Relaxed structures: Fm-3m TiN(100) on P63/mmc LaSeF(10-10)

4 cells of TiN(100) on 1 of LaSeF(10-10), with [001] along [1-210]; the film is strained by −0.6% and −3.2% in the plane and +0.9% along its normal. The learned potential PET-MAD placed the film on the substrate, for up to three pairs of terminations. DFT then relaxed up to 6 Å on each side of the interface, with the rest of the substrate held and the rest of the film rigid, and the same atoms of each slab alone.

The interface (10 F, 10 La, 24 N, 10 Se and 24 Ti atoms), relaxed in r2SCAN+rVV10:
78
Lattice="4.2054 0 0 0 8.193 0 0 0 46.08" pbc="T T F"
F 0 2.047 7.043
La 2.102 2.048 8.255
Se 0.001 4.127 9.411
Se 0 8.161 9.411
F 2.104 2.046 10.614
La 2.102 6.142 10.605
La 0.001 2.049 11.822
F 0.001 6.142 11.847
Se 2.099 4.101 13.046
Se 2.099 8.185 13.045
F 0 2.048 14.259
La 0 6.145 14.259
La 2.103 2.048 15.473
F 2.103 6.145 15.473
Se 0 0 16.688
Se 0 4.096 16.688
F 2.103 2.048 17.901
La 2.103 6.145 17.901
La 0 2.048 19.115
F 0 6.145 19.115
Se 2.102 0.016 20.339
Se 2.102 4.103 20.338
F 4.204 2.07 21.538
La 4.203 6.16 21.55
F 2.099 6.172 22.746
La 2.101 2.082 22.77
Se 4.202 0.095 24.013
Se 4.202 4.08 24.029
La 2.094 6.195 25.112
F 4.196 6.219 26.261
N 2.09 6.253 28.144
N 4.193 0.123 28.246
N 2.09 2.158 28.228
N 4.193 4.19 28.253
Ti 4.193 6.254 28.313
Ti 2.09 0.13 28.39
Ti 4.193 2.157 28.381
Ti 2.09 4.184 28.395
N 2.09 0.113 30.366
Ti 4.192 0.096 30.442
N 4.192 2.159 30.377
N 2.09 4.206 30.369
Ti 4.192 4.223 30.443
Ti 2.09 6.256 30.401
N 4.192 6.256 30.375
Ti 2.09 2.159 30.456
Ti 2.09 0.121 32.496
Ti 4.192 2.161 32.497
Ti 2.09 4.202 32.497
N 2.09 6.258 32.547
Ti 4.192 6.258 32.487
N 4.192 0.11 32.56
N 2.09 2.161 32.566
N 4.192 4.213 32.561
N 2.09 0.113 34.643
N 4.193 2.162 34.643
N 2.09 4.21 34.643
N 4.193 6.258 34.643
Ti 4.192 0.114 34.676
Ti 2.089 2.163 34.676
Ti 4.192 4.211 34.676
Ti 2.089 6.259 34.676
Ti 2.087 0.112 36.765
N 4.191 0.112 36.788
N 2.088 2.16 36.788
Ti 4.189 2.16 36.765
Ti 2.087 4.208 36.765
N 4.191 4.208 36.788
N 2.088 6.256 36.788
Ti 4.189 6.257 36.765
Ti 4.192 0.112 38.788
Ti 2.089 2.16 38.788
Ti 4.192 4.208 38.788
Ti 2.089 6.256 38.788
N 2.09 0.113 38.994
N 4.192 2.162 38.994
N 2.09 4.21 38.994
N 4.192 6.258 38.994

The strained slab of Fm-3m TiN(100) alone (24 N and 24 Ti atoms), relaxed in r2SCAN+rVV10:
48
Lattice="4.2054 0 0 0 8.193 0 0 0 24" pbc="T T F"
N 4.188 0.166 6.619
N 2.086 2.214 6.619
N 4.188 4.262 6.62
N 2.086 6.31 6.619
Ti 2.086 0.166 6.797
Ti 4.188 2.214 6.797
Ti 2.086 4.262 6.797
Ti 4.188 6.31 6.797
N 2.086 0.166 8.786
Ti 4.188 0.166 8.846
Ti 2.085 2.214 8.846
N 4.188 2.214 8.786
N 2.086 4.262 8.786
Ti 4.188 4.262 8.846
Ti 2.086 6.31 8.846
N 4.188 6.311 8.786
Ti 2.086 0.166 10.903
Ti 4.189 2.214 10.903
Ti 2.086 4.263 10.903
Ti 4.188 6.311 10.903
N 4.188 0.166 10.966
N 2.086 2.214 10.966
N 4.188 4.263 10.966
N 2.086 6.311 10.966
N 2.087 0.165 13.051
Ti 4.188 0.166 13.084
Ti 2.086 2.214 13.084
N 4.189 2.213 13.051
N 2.087 4.262 13.051
Ti 4.188 4.263 13.084
Ti 2.086 6.311 13.084
N 4.189 6.31 13.051
Ti 2.083 0.164 15.173
N 4.187 0.163 15.196
N 2.084 2.212 15.196
Ti 4.186 2.212 15.173
Ti 2.083 4.26 15.173
N 4.187 4.26 15.196
N 2.084 6.308 15.196
Ti 4.186 6.308 15.173
Ti 4.188 0.163 17.196
Ti 2.085 2.212 17.196
Ti 4.188 4.26 17.196
Ti 2.085 6.308 17.196
N 2.086 0.165 17.402
N 4.188 2.213 17.402
N 2.086 4.262 17.402
N 4.188 6.31 17.402
